Relaxed crystal structures

Li3AlH6 (Pnn2), relaxed in r2SCAN:
{"group": "Pnn2", "cell": {"a": 4.683, "b": 4.746, "c": 7.692}, "sites": [["Al", "2a", 0, 0, 0], ["Li", "2a", 0, 0, 0.4006], ["Li", "2b", 0, 0.5, 0.2799], ["Li", "2b", 0, 0.5, 0.6907], ["H", "4c", 0.308, 0.1997, 0.0008], ["H", "4c", 0.8455, 0.1949, 0.1686], ["H", "4c", 0.8318, 0.2208, 0.8486]]}

Li2SiH6 (P42/mnm), relaxed in r2SCAN:
{"group": "P4_2/mnm", "cell": {"a": 4.217, "c": 8.132}, "sites": [["Li", "4e", 0, 0, 0.332], ["Si", "2a", 0, 0, 0], ["H", "4f", 0.2665, 0.2665, 0], ["H", "8j", 0.3156, 0.3156, 0.3584]]}
